Relaxed structures from a DFT study of the gas-phase silylation MoO2Cl2 + Si2Cl6 → MoO2(SiCl3)Cl + SiCl4

They can include metastable forms and fragments. Learned potentials proposed many of the starting structures.

A free molecule (4 Cl, 1 Mo, 2 O and 1 Si atoms, singlet), relaxed in ωB97X-D3(BJ):
8
pbc="F F F"
Mo 0.873 0.92 -0.45
Cl 2.22 -0.096 -1.929
Cl 0.223 -2.265 1.313
Si -0.813 -0.739 0.457
Cl -2.067 0.084 1.814
Cl -1.877 -1.465 -1.116
O 1.577 1.459 0.957
O -0.135 2.102 -1.045
